Relaxed structures from a DFT study of Nb on S's site in free-standing monolayer 2H-WS2

They can include metastable forms and reference structures, such as a clean host or a free molecule. Learned potentials proposed many of the starting structures, and made any amorphous part.

A slab (NbS71W36, charge -2, net moment 3 μB), relaxed in r2SCAN+rVV10:
108
Lattice="19.0199 0 0 -9.5099 16.4717 0 0 0 19" pbc="T T F"
S 0 1.837 7.676
S 3.215 1.822 7.781
S 15.807 1.823 7.783
S -1.587 4.606 7.801
S 1.584 4.606 7.801
S -7.866 15.523 7.76
S -4.711 15.534 7.838
S 4.713 15.535 7.841
S 7.867 15.526 7.762
S 6.357 1.833 7.871
S 9.51 1.833 7.896
S 12.663 1.834 7.871
S 4.763 4.586 7.87
S 7.926 4.583 7.905
S 11.092 4.582 7.904
S 14.255 4.586 7.868
S -3.176 7.322 7.892
S 0 7.343 7.867
S 3.175 7.32 7.896
S 6.342 7.328 7.911
S 9.509 7.327 7.918
S 12.676 7.328 7.909
S -4.756 10.064 7.907
S -1.587 10.066 7.9
S 1.588 10.065 7.902
S 4.756 10.064 7.91
S 7.923 10.066 7.911
S 11.095 10.066 7.909
S -6.338 12.796 7.88
S -3.159 12.798 7.891
S 0.002 12.802 7.899
S 3.162 12.798 7.894
S 6.34 12.798 7.885
S 9.508 12.809 7.874
S -1.573 15.548 7.885
S 1.574 15.548 7.886
W 0.002 0.031 9.232
W 3.183 0.005 9.348
W -1.556 2.707 9.289
W 1.556 2.704 9.287
W 6.343 -0.001 9.426
W 12.677 0 9.428
W 15.837 0.008 9.352
W 4.746 2.741 9.402
W 14.275 2.743 9.402
W -0.003 5.479 9.382
W 3.155 5.46 9.421
W 15.863 5.462 9.418
W -1.581 8.228 9.448
W 1.58 8.227 9.45
W -4.754 13.727 9.431
W 4.755 13.728 9.434
W -7.918 13.758 9.406
W 7.921 13.763 9.41
W 7.92 2.743 9.453
W 11.1 2.744 9.453
W 6.331 5.49 9.457
W 9.509 5.491 9.47
W 12.688 5.491 9.455
W -4.752 8.234 9.465
W 4.751 8.234 9.469
W 7.924 8.241 9.476
W 11.095 8.242 9.475
W -6.341 10.987 9.463
W -3.169 10.978 9.463
W 0 10.974 9.463
W 3.169 10.978 9.465
W 6.341 10.987 9.467
W 9.51 10.99 9.457
W -1.583 13.724 9.453
W 1.584 13.725 9.455
W 0.001 16.469 9.452
S 3.056 1.816 10.918
S 15.962 1.821 10.919
S -1.529 4.465 10.929
S 1.522 4.462 10.93
S -7.973 15.703 10.905
S 7.976 15.71 10.909
S 6.308 1.826 10.99
S 9.51 1.828 11.013
S 12.712 1.828 10.99
S 4.729 4.548 10.99
S 7.913 4.569 11.019
S 11.106 4.569 11.019
S 14.29 4.551 10.988
S -3.153 7.281 11.002
S -0.001 7.279 10.988
S 3.151 7.28 11.005
S 6.332 7.314 11.028
S 9.51 7.321 11.034
S 12.687 7.315 11.026
S -4.754 10.069 11.025
S -1.585 10.052 11.02
S 1.584 10.052 11.021
S 4.754 10.069 11.028
S 7.928 10.083 11.028
S 11.093 10.083 11.026
S -6.355 12.849 10.997
S -3.177 12.819 11.01
S 0 12.811 11.019
S 3.177 12.82 11.013
S 6.357 12.851 11
S 9.512 12.866 10.98
S -4.779 15.576 10.961
S -1.594 15.56 11.005
S 1.595 15.561 11.006
S 4.78 15.578 10.964
Nb 0.017 1.609 11.324

A slab (NbS71W36, charge -2, net moment 1 μB), relaxed in r2SCAN+rVV10:
108
Lattice="19.0199 0 0 -9.5099 16.4717 0 0 0 19" pbc="T T F"
S 0.001 1.838 7.681
S 3.217 1.826 7.784
S 15.812 1.829 7.79
S -1.587 4.603 7.811
S 1.581 4.607 7.811
S -7.861 15.519 7.761
S -4.708 15.533 7.841
S 4.713 15.534 7.846
S 7.861 15.527 7.766
S 6.359 1.835 7.877
S 9.512 1.833 7.901
S 12.665 1.835 7.878
S 4.763 4.585 7.882
S 7.928 4.584 7.911
S 11.089 4.583 7.909
S 14.255 4.585 7.879
S -3.176 7.323 7.896
S 0.001 7.341 7.878
S 3.176 7.32 7.902
S 6.341 7.327 7.919
S 9.508 7.327 7.925
S 12.676 7.328 7.915
S -4.755 10.06 7.914
S -1.584 10.066 7.907
S 1.588 10.064 7.91
S 4.757 10.061 7.92
S 7.924 10.068 7.92
S 11.093 10.067 7.916
S -6.335 12.796 7.883
S -3.159 12.798 7.895
S 0.003 12.801 7.905
S 3.165 12.799 7.9
S 6.339 12.8 7.891
S 9.509 12.807 7.872
S -1.569 15.549 7.891
S 1.574 15.549 7.893
W 0.006 0.026 9.223
W 3.187 0.011 9.349
W -1.553 2.705 9.303
W 1.56 2.7 9.293
W 6.345 -0.001 9.431
W 12.679 0 9.434
W 15.83 0.016 9.357
W 4.746 2.735 9.41
W 14.278 2.737 9.41
W -3.155 5.47 9.425
W -0.007 5.478 9.392
W 3.152 5.465 9.431
W -4.752 13.727 9.434
W 4.756 13.73 9.441
W -7.925 13.751 9.408
W 7.931 13.758 9.414
W 9.511 0 9.457
W 7.924 2.743 9.46
W 11.099 2.745 9.459
W 6.335 5.489 9.465
W 9.51 5.492 9.477
W 12.682 5.491 9.462
W -4.751 8.229 9.471
W -1.585 8.226 9.455
W 1.584 8.224 9.459
W 4.75 8.228 9.477
W 7.922 8.24 9.484
W 11.097 8.24 9.481
W -6.339 10.99 9.468
W -3.169 10.98 9.468
W 0.001 10.975 9.469
W 3.169 10.98 9.473
W 6.34 10.992 9.473
W 9.509 11.001 9.464
W -1.583 13.722 9.458
W 1.586 13.723 9.461
S 3.062 1.814 10.925
S 15.957 1.823 10.929
S -1.533 4.467 10.94
S 1.52 4.462 10.939
S -7.968 15.698 10.902
S 7.975 15.71 10.908
S 6.311 1.825 10.996
S 9.512 1.827 11.02
S 12.712 1.829 10.997
S 4.728 4.546 10.995
S 7.917 4.569 11.027
S 11.103 4.57 11.026
S 14.291 4.551 10.992
S -3.156 7.284 11.012
S -0.002 7.279 10.995
S 3.153 7.282 11.016
S 6.332 7.313 11.036
S 9.511 7.322 11.041
S 12.688 7.315 11.033
S -4.754 10.066 11.028
S -1.585 10.054 11.025
S 1.583 10.053 11.027
S 4.755 10.067 11.034
S 7.929 10.086 11.034
S 11.093 10.086 11.03
S -3.179 12.82 11.014
S 0.001 12.81 11.023
S 3.18 12.822 11.019
S -6.355 12.853 10.999
S 6.36 12.856 11.004
S 9.513 12.865 10.99
S -4.778 15.574 10.964
S -1.592 15.561 11.009
S 1.594 15.562 11.012
S 4.779 15.577 10.972
Nb 0.04 1.585 11.319

A slab (NbS71W36, charge -2, net moment 1 μB), relaxed in HSE06:
108
Lattice="18.9535 0 0 -9.4768 16.4142 0 0 0 19" pbc="T T F"
S 0 1.833 7.681
S 3.205 1.819 7.77
S 15.753 1.821 7.773
S -1.58 4.589 7.797
S 1.577 4.589 7.797
S -7.837 15.469 7.753
S -4.695 15.479 7.825
S 4.699 15.481 7.829
S 7.839 15.473 7.757
S 6.335 1.829 7.857
S 9.477 1.827 7.88
S 12.62 1.828 7.858
S 4.745 4.569 7.863
S 7.901 4.568 7.889
S 11.05 4.567 7.888
S 14.205 4.57 7.859
S -3.165 7.298 7.876
S 0 7.312 7.861
S 3.164 7.294 7.882
S 6.319 7.302 7.898
S 9.475 7.301 7.904
S 12.632 7.302 7.895
S -4.74 10.026 7.894
S -1.579 10.029 7.887
S 1.582 10.029 7.889
S 4.741 10.025 7.899
S 7.897 10.033 7.9
S 11.054 10.033 7.897
S -6.316 12.753 7.867
S -3.15 12.753 7.876
S 0.002 12.755 7.884
S 3.154 12.754 7.88
S 6.319 12.757 7.874
S 9.475 12.763 7.859
S -1.564 15.495 7.869
S 1.568 15.495 7.871
W 0.004 0.026 9.218
W 3.179 0.011 9.331
W 15.777 0.015 9.336
W -1.56 2.699 9.284
W 1.562 2.694 9.281
W 6.323 -0.002 9.407
W 9.478 0 9.431
W 12.634 -0.001 9.409
W 4.73 2.727 9.389
W 7.896 2.735 9.433
W 11.058 2.735 9.433
W 14.224 2.73 9.388
W 3.142 5.448 9.408
W -3.146 5.453 9.403
W -0.003 5.457 9.372
W 6.314 5.47 9.44
W 12.638 5.471 9.437
W -4.734 8.201 9.446
W -1.58 8.197 9.431
W 1.579 8.196 9.434
W -3.157 10.94 9.443
W 0.001 10.936 9.443
W 3.159 10.94 9.447
W -6.317 10.951 9.444
W 6.318 10.952 9.449
W 9.477 10.962 9.443
W -7.9 13.702 9.392
W -4.736 13.679 9.412
W -1.577 13.675 9.432
W 1.58 13.676 9.434
W 4.738 13.682 9.417
W 7.904 13.707 9.397
W 9.476 5.473 9.451
W 4.734 8.199 9.452
W 7.895 8.211 9.458
W 11.057 8.212 9.456
S 3.067 1.809 10.9
S 15.886 1.817 10.902
S -1.531 4.457 10.914
S 1.521 4.452 10.916
S -4.759 15.519 10.937
S 4.761 15.523 10.943
S -7.934 15.635 10.879
S 7.942 15.644 10.885
S 6.292 1.819 10.966
S 9.477 1.821 10.988
S 12.663 1.822 10.966
S 4.714 4.533 10.967
S 14.238 4.536 10.964
S 7.891 4.553 10.997
S 11.063 4.554 10.995
S -3.146 7.261 10.984
S -0.002 7.255 10.967
S 3.144 7.259 10.988
S 6.31 7.288 11.006
S 9.477 7.295 11.01
S 12.643 7.289 11.002
S -4.737 10.031 10.999
S -1.578 10.019 10.995
S 1.578 10.019 10.997
S 4.738 10.031 11.004
S 7.901 10.049 11.005
S 11.054 10.049 11.002
S -6.331 12.805 10.972
S -3.166 12.775 10.985
S 0 12.766 10.992
S 3.168 12.776 10.988
S 6.335 12.807 10.976
S 9.479 12.816 10.967
S -1.585 15.506 10.979
S 1.587 15.508 10.981
Nb 0.02 1.598 11.319

A slab (NbS71W36, charge +1), relaxed in HSE06:
108
Lattice="18.9535 0 0 -9.4768 16.4142 0 0 0 19" pbc="T T F"
S -0.003 1.822 7.735
S 15.726 1.791 7.839
S -1.57 4.647 7.829
S -7.817 15.467 7.829
S 7.835 15.459 7.839
S 3.152 1.837 7.917
S 1.588 4.547 7.917
S 14.2 4.564 7.932
S -3.165 7.31 7.94
S 0.014 7.33 7.93
S -6.308 12.753 7.94
S 9.473 12.751 7.932
S -4.701 15.497 7.93
S 4.711 15.487 7.943
S 6.312 1.836 7.971
S 9.472 1.831 7.982
S 12.625 1.836 7.96
S 4.739 4.56 7.971
S 7.891 4.561 7.986
S 11.046 4.561 7.975
S 3.167 7.284 7.971
S 6.316 7.289 7.986
S 9.47 7.291 7.981
S 12.629 7.297 7.964
S -4.737 10.032 7.959
S -1.573 10.043 7.956
S 1.592 10.038 7.969
S 4.742 10.022 7.982
S 7.893 10.021 7.975
S 11.055 10.024 7.964
S -3.145 12.766 7.956
S 0.01 12.772 7.97
S 3.162 12.762 7.972
S 6.323 12.751 7.96
S -1.567 15.509 7.969
S 1.577 15.507 7.972
W 17.369 2.738 9.28
W 9.477 16.408 9.28
W 3.165 0.008 9.445
W 15.803 0.005 9.441
W 1.474 2.675 9.436
W 0.011 5.472 9.445
W 6.318 0.004 9.517
W 9.48 0.005 9.535
W 12.643 0.008 9.519
W 4.708 2.735 9.516
W 7.888 2.737 9.542
W 11.059 2.74 9.535
W 14.242 2.744 9.482
W 3.143 5.445 9.516
W -3.15 5.461 9.467
W 6.309 5.466 9.544
W 9.475 5.471 9.542
W 12.639 5.471 9.518
W -4.735 8.206 9.515
W -1.576 8.208 9.5
W 1.583 8.205 9.517
W 4.735 8.198 9.541
W 7.896 8.205 9.542
W 11.056 8.207 9.53
W -6.317 10.946 9.515
W -3.156 10.944 9.517
W 0.006 10.945 9.524
W 3.166 10.943 9.535
W 6.323 10.943 9.535
W 9.479 10.946 9.518
W -7.902 13.692 9.467
W -4.736 13.681 9.499
W -1.575 13.682 9.524
W 1.587 13.683 9.531
W 4.749 13.681 9.519
W 7.918 13.697 9.482
S 3.055 1.8 11.028
S 15.908 1.814 11.033
S -1.522 4.478 10.964
S 1.507 4.481 11.028
S 14.245 4.559 11.049
S -0.004 7.271 11.044
S 9.491 12.793 11.049
S -4.761 15.511 11.044
S 4.771 15.521 11.05
S -7.939 15.592 10.964
S 7.946 15.605 11.033
S 6.286 1.821 11.083
S 9.478 1.827 11.096
S 12.673 1.837 11.069
S 4.71 4.543 11.087
S 7.891 4.557 11.103
S 11.068 4.563 11.092
S -3.144 7.269 11.051
S 3.141 7.269 11.083
S 6.313 7.291 11.103
S 9.481 7.298 11.098
S 12.645 7.294 11.08
S -4.736 10.032 11.074
S -1.579 10.023 11.072
S 1.58 10.025 11.085
S 4.742 10.03 11.096
S 7.906 10.04 11.092
S 11.06 10.04 11.08
S -6.333 12.792 11.051
S -3.166 12.771 11.072
S 0.003 12.768 11.085
S 3.173 12.774 11.087
S 6.348 12.793 11.069
S -1.584 15.505 11.085
S 1.593 15.51 11.087
Nb -0.473 1.551 11.265

A slab (NbS71W36, net moment 1 μB), relaxed in HSE06:
108
Lattice="18.9535 0 0 -9.4768 16.4142 0 0 0 19" pbc="T T F"
S -0.004 1.824 7.692
S 3.219 1.803 7.777
S 15.783 1.828 7.847
S -1.591 4.563 7.847
S 1.571 4.629 7.79
S -7.85 15.457 7.776
S 7.83 15.472 7.79
S 6.325 1.836 7.9
S 9.478 1.83 7.924
S 12.633 1.832 7.912
S 4.747 4.564 7.884
S 7.901 4.562 7.923
S 11.055 4.561 7.931
S 14.208 4.562 7.91
S -3.169 7.289 7.912
S -0.012 7.325 7.877
S 3.163 7.306 7.892
S 6.32 7.296 7.918
S 9.477 7.293 7.932
S 12.632 7.292 7.931
S -4.745 10.024 7.924
S -1.589 10.036 7.912
S 1.575 10.04 7.905
S 4.737 10.03 7.913
S 7.896 10.025 7.918
S 11.055 10.023 7.923
S -6.327 12.751 7.9
S -3.158 12.756 7.908
S -0.005 12.767 7.912
S 3.147 12.763 7.906
S 6.309 12.754 7.893
S 9.476 12.754 7.884
S -4.7 15.478 7.859
S -1.572 15.503 7.908
S 1.569 15.505 7.912
S 4.704 15.494 7.878
W 0.013 0.015 9.243
W 1.57 2.713 9.244
W 3.159 -0.002 9.355
W 6.312 0.003 9.448
W 15.789 0.009 9.39
W -1.507 2.691 9.362
W 4.708 2.736 9.427
W -0.012 5.468 9.39
W 3.146 5.458 9.419
W 1.574 8.205 9.449
W -4.746 13.679 9.448
W 4.735 13.681 9.45
W 7.901 13.694 9.42
W 11.039 13.701 9.427
W 9.473 0.002 9.475
W 12.634 0.002 9.46
W 7.89 2.737 9.477
W 11.061 2.735 9.483
W 14.238 2.734 9.452
W 15.805 5.449 9.452
W 6.309 5.468 9.469
W 9.474 5.47 9.489
W 12.64 5.467 9.485
W -1.584 8.204 9.46
W 4.732 8.204 9.469
W 7.894 8.207 9.483
W 11.054 8.207 9.49
W 14.216 8.2 9.483
W -3.165 10.942 9.475
W -0.005 10.943 9.469
W 3.155 10.943 9.468
W 6.315 10.947 9.469
W 9.474 10.949 9.47
W 12.629 10.946 9.477
W -1.586 13.68 9.468
W 1.575 13.68 9.469
S 3.02 1.795 10.941
S 1.519 4.467 10.912
S -7.944 15.634 10.941
S 7.945 15.598 10.913
S 6.276 1.826 11.007
S 9.472 1.823 11.037
S 12.664 1.821 11.023
S 15.894 1.809 10.966
S -1.518 4.477 10.966
S 4.702 4.547 10.998
S 14.24 4.543 11.024
S 7.882 4.557 11.038
S 11.06 4.555 11.045
S -3.144 7.268 11.023
S -0.001 7.265 10.989
S 3.139 7.266 11.003
S 6.304 7.29 11.032
S 9.471 7.296 11.046
S 12.64 7.291 11.045
S -4.742 10.032 11.037
S -1.581 10.024 11.027
S 1.575 10.021 11.02
S 4.734 10.031 11.026
S 7.893 10.042 11.032
S 11.049 10.043 11.038
S -6.342 12.799 11.008
S -3.174 12.775 11.022
S -0.005 12.768 11.027
S 3.163 12.772 11.021
S 6.332 12.795 11.004
S 9.468 12.801 10.998
S -4.773 15.52 10.973
S -1.596 15.508 11.022
S 1.583 15.504 11.027
S 4.762 15.515 10.99
Nb 0.329 1.627 11.308

A slab (NbS71W36, net moment 1 μB), relaxed in HSE06:
108
Lattice="18.9535 0 0 -9.4768 16.4142 0 0 0 19" pbc="T T F"
S -0.002 1.823 7.693
S 3.163 1.828 7.847
S 15.729 1.801 7.776
S -1.575 4.627 7.79
S 1.585 4.561 7.848
S -7.836 15.471 7.789
S 7.845 15.457 7.776
S 6.315 1.831 7.91
S 9.471 1.829 7.922
S 12.624 1.835 7.899
S 4.741 4.561 7.908
S 7.894 4.56 7.928
S 11.047 4.56 7.921
S 14.202 4.562 7.883
S -3.168 7.304 7.892
S 0.007 7.323 7.877
S 3.164 7.288 7.91
S 6.317 7.291 7.928
S 9.471 7.292 7.929
S 12.629 7.295 7.917
S -4.742 10.029 7.911
S -1.58 10.038 7.904
S 1.584 10.034 7.91
S 4.74 10.023 7.922
S 7.894 10.022 7.921
S 11.053 10.025 7.916
S -6.314 12.754 7.891
S -3.153 12.762 7.904
S 0 12.766 7.91
S 3.152 12.755 7.906
S 6.322 12.75 7.898
S 9.473 12.753 7.883
S -4.71 15.494 7.876
S -1.574 15.504 7.91
S 1.567 15.502 7.906
S 4.695 15.477 7.858
W 18.934 0.014 9.243
W 17.377 2.711 9.244
W 3.159 0.009 9.39
W 12.637 0.002 9.447
W 1.501 2.69 9.364
W 14.24 2.735 9.426
W -3.151 5.456 9.419
W 0.008 5.467 9.39
W -1.579 8.204 9.448
W -7.906 13.693 9.418
W -4.741 13.68 9.448
W 4.741 13.678 9.447
W 7.909 13.7 9.426
W 6.312 16.411 9.354
W 6.314 0.001 9.458
W 9.475 0.001 9.473
W 4.711 2.734 9.45
W 7.888 2.734 9.481
W 11.058 2.735 9.475
W 3.143 5.448 9.451
W 6.309 5.466 9.483
W 9.474 5.469 9.487
W 12.64 5.467 9.468
W -4.737 8.203 9.467
W 1.579 8.203 9.458
W 4.733 8.199 9.481
W 7.894 8.206 9.487
W 11.055 8.206 9.481
W -6.32 10.946 9.467
W -3.16 10.942 9.466
W 0 10.942 9.467
W 3.159 10.94 9.473
W 6.319 10.945 9.475
W 9.475 10.948 9.468
W -1.58 13.679 9.467
W 1.58 13.679 9.466
S 15.927 1.793 10.942
S -1.524 4.466 10.913
S -7.951 15.598 10.912
S 7.937 15.632 10.941
S 3.056 1.809 10.965
S 6.285 1.82 11.021
S 9.476 1.822 11.035
S 12.672 1.824 11.006
S 1.515 4.477 10.966
S 4.709 4.542 11.021
S 14.246 4.546 10.997
S 7.888 4.554 11.043
S 11.066 4.555 11.036
S -3.145 7.265 11.002
S -0.004 7.265 10.989
S 3.139 7.268 11.021
S 6.309 7.29 11.043
S 9.477 7.295 11.044
S 12.644 7.289 11.03
S -4.739 10.03 11.025
S -1.581 10.02 11.019
S 1.576 10.023 11.025
S 4.737 10.031 11.035
S 7.899 10.041 11.036
S 11.055 10.041 11.03
S -6.337 12.794 11.002
S -3.168 12.771 11.019
S 0 12.766 11.025
S 3.168 12.774 11.021
S 6.337 12.797 11.006
S 9.48 12.8 10.997
S -4.767 15.514 10.988
S -1.588 15.503 11.025
S 1.591 15.506 11.021
S 4.767 15.519 10.972
Nb -0.34 1.625 11.307

A slab (NbS71W36, charge -1, net moment 2 μB), relaxed in HSE06:
108
Lattice="18.9535 0 0 -9.4768 16.4142 0 0 0 19" pbc="T T F"
S 0.001 1.826 7.679
S 3.191 1.817 7.78
S 12.616 1.828 7.847
S 15.736 1.804 7.754
S -1.575 4.601 7.78
S 1.588 4.59 7.782
S 4.752 4.568 7.843
S -0.003 7.322 7.84
S 6.311 12.748 7.848
S -7.856 15.484 7.774
S -4.714 15.485 7.837
S 4.689 15.475 7.808
S 7.847 15.461 7.752
S 6.329 1.825 7.853
S 9.473 1.825 7.87
S 7.905 4.563 7.875
S 11.057 4.565 7.88
S 14.212 4.568 7.855
S -3.166 7.291 7.877
S 3.165 7.303 7.855
S 6.324 7.301 7.876
S 9.482 7.299 7.891
S 12.637 7.299 7.891
S -4.744 10.027 7.894
S -1.59 10.031 7.878
S 1.573 10.034 7.867
S 4.737 10.027 7.871
S 7.902 10.029 7.88
S 11.059 10.03 7.891
S -6.325 12.762 7.876
S -3.163 12.756 7.877
S -0.012 12.759 7.87
S 3.141 12.752 7.856
S 9.482 12.761 7.854
S -1.579 15.495 7.865
S 1.558 15.494 7.856
W 18.929 0.029 9.244
W 1.55 2.716 9.285
W 17.387 2.697 9.252
W 6.298 16.405 9.319
W 3.165 0.014 9.352
W 6.315 0 9.411
W 4.728 2.736 9.384
W 7.893 2.734 9.427
W 11.056 2.732 9.426
W 14.221 2.725 9.382
W -3.14 5.444 9.405
W 0.014 5.468 9.355
W 3.154 5.461 9.386
W 6.317 5.471 9.423
W 9.479 5.471 9.442
W 12.643 5.466 9.435
W -4.734 8.2 9.449
W -1.578 8.199 9.425
W 1.578 8.204 9.413
W 4.735 8.204 9.428
W 7.897 8.21 9.442
W -3.162 10.941 9.444
W -0.005 10.939 9.431
W 3.154 10.939 9.425
W 6.314 10.945 9.427
W -6.322 10.951 9.448
W 9.476 10.953 9.435
W -7.911 13.71 9.404
W -4.744 13.684 9.423
W -1.585 13.676 9.431
W 1.572 13.674 9.42
W 4.728 13.673 9.396
W 7.891 13.69 9.382
W -0.006 16.411 9.424
W 3.149 16.409 9.395
W 11.058 8.209 9.451
S 3.066 1.831 10.902
S 15.891 1.793 10.883
S -1.496 4.445 10.907
S 1.54 4.473 10.904
S 4.752 15.511 10.926
S -7.954 15.636 10.904
S 7.92 15.606 10.881
S 6.289 1.826 10.966
S 9.474 1.82 10.984
S 12.659 1.813 10.96
S 4.717 4.546 10.956
S 11.064 4.55 10.992
S 14.242 4.529 10.965
S 7.889 4.555 10.989
S -3.139 7.257 10.984
S 0.007 7.261 10.956
S 3.146 7.268 10.968
S 6.309 7.29 10.989
S 9.474 7.294 11.003
S 12.643 7.284 11.004
S -4.739 10.031 11.004
S -1.578 10.019 10.992
S 1.578 10.02 10.982
S 4.733 10.031 10.985
S 7.893 10.043 10.993
S 11.05 10.043 11.004
S -6.34 12.804 10.983
S -3.168 12.774 10.991
S -0.002 12.765 10.986
S 3.161 12.77 10.972
S 6.32 12.794 10.961
S 9.464 12.807 10.965
S -4.764 15.525 10.954
S -1.589 15.506 10.981
S 1.583 15.502 10.972
Nb -0.134 1.722 11.321

A slab (NbS71W36, charge +1), relaxed in rev-vdW-DF2:
108
Lattice="19.0394 0 0 -9.5197 16.4886 0 0 0 19" pbc="T T F"
S -0.004 1.829 7.726
S 15.796 1.796 7.834
S -1.578 4.669 7.821
S -7.851 15.535 7.823
S 7.867 15.529 7.834
S 3.167 1.843 7.913
S 1.593 4.568 7.912
S 14.262 4.583 7.926
S -3.182 7.344 7.934
S 0.013 7.365 7.926
S -6.337 12.809 7.936
S 9.514 12.808 7.928
S -4.722 15.566 7.928
S 4.73 15.555 7.942
S 6.34 1.843 7.969
S 9.513 1.839 7.981
S 12.679 1.842 7.957
S 4.758 4.579 7.969
S 7.924 4.58 7.985
S 11.093 4.58 7.972
S 3.18 7.317 7.968
S 6.342 7.321 7.985
S 9.51 7.323 7.978
S 12.684 7.329 7.96
S -4.76 10.077 7.956
S -1.581 10.089 7.953
S 1.598 10.084 7.967
S 4.762 10.067 7.981
S 7.927 10.065 7.973
S 11.103 10.068 7.961
S -3.16 12.823 7.954
S 0.009 12.83 7.969
S 3.175 12.819 7.972
S 6.349 12.807 7.958
S -1.574 15.579 7.968
S 1.583 15.577 7.972
W 17.446 2.752 9.289
W 9.519 16.481 9.289
W 3.178 0.007 9.458
W 6.346 0.003 9.533
W 12.699 0.008 9.535
W 15.874 0.004 9.454
W 1.478 2.685 9.45
W 4.727 2.744 9.53
W 14.306 2.753 9.494
W -3.165 5.484 9.477
W 0.008 5.497 9.456
W 3.154 5.47 9.53
W 12.695 5.495 9.531
W -4.759 8.242 9.528
W -1.585 8.245 9.512
W 1.589 8.242 9.532
W 11.103 8.243 9.544
W -6.348 10.994 9.53
W -3.172 10.993 9.531
W 0.004 10.994 9.54
W 9.519 10.995 9.533
W -4.759 13.742 9.514
W -1.583 13.744 9.54
W 1.594 13.745 9.548
W 4.77 13.742 9.535
W -7.939 13.754 9.479
W 7.95 13.76 9.496
W 9.522 0.005 9.552
W 7.922 2.749 9.558
W 11.108 2.752 9.55
W 6.335 5.49 9.56
W 9.515 5.495 9.557
W 4.754 8.234 9.558
W 7.93 8.241 9.558
W 3.179 10.992 9.552
W 6.351 10.991 9.551
S -1.532 4.499 10.993
S -7.977 15.662 10.994
S 3.065 1.806 11.06
S 6.312 1.828 11.116
S 9.519 1.835 11.129
S 12.731 1.846 11.101
S 15.978 1.823 11.066
S 1.509 4.499 11.059
S 4.728 4.562 11.118
S 7.925 4.577 11.136
S 11.117 4.583 11.123
S 14.309 4.577 11.077
S -3.16 7.3 11.08
S -0.007 7.302 11.074
S 3.152 7.3 11.116
S 6.34 7.323 11.136
S 9.522 7.329 11.13
S 12.701 7.325 11.11
S -4.76 10.076 11.105
S -1.588 10.067 11.104
S 1.585 10.069 11.118
S 4.762 10.074 11.129
S 7.941 10.084 11.125
S 11.108 10.084 11.111
S -6.365 12.85 11.082
S -3.182 12.828 11.105
S 0.001 12.825 11.118
S 3.187 12.832 11.121
S 6.377 12.851 11.102
S 9.532 12.851 11.079
S -4.786 15.58 11.076
S -1.593 15.575 11.118
S 1.6 15.581 11.121
S 4.793 15.592 11.082
S 7.98 15.674 11.066
Nb -0.463 1.564 11.274
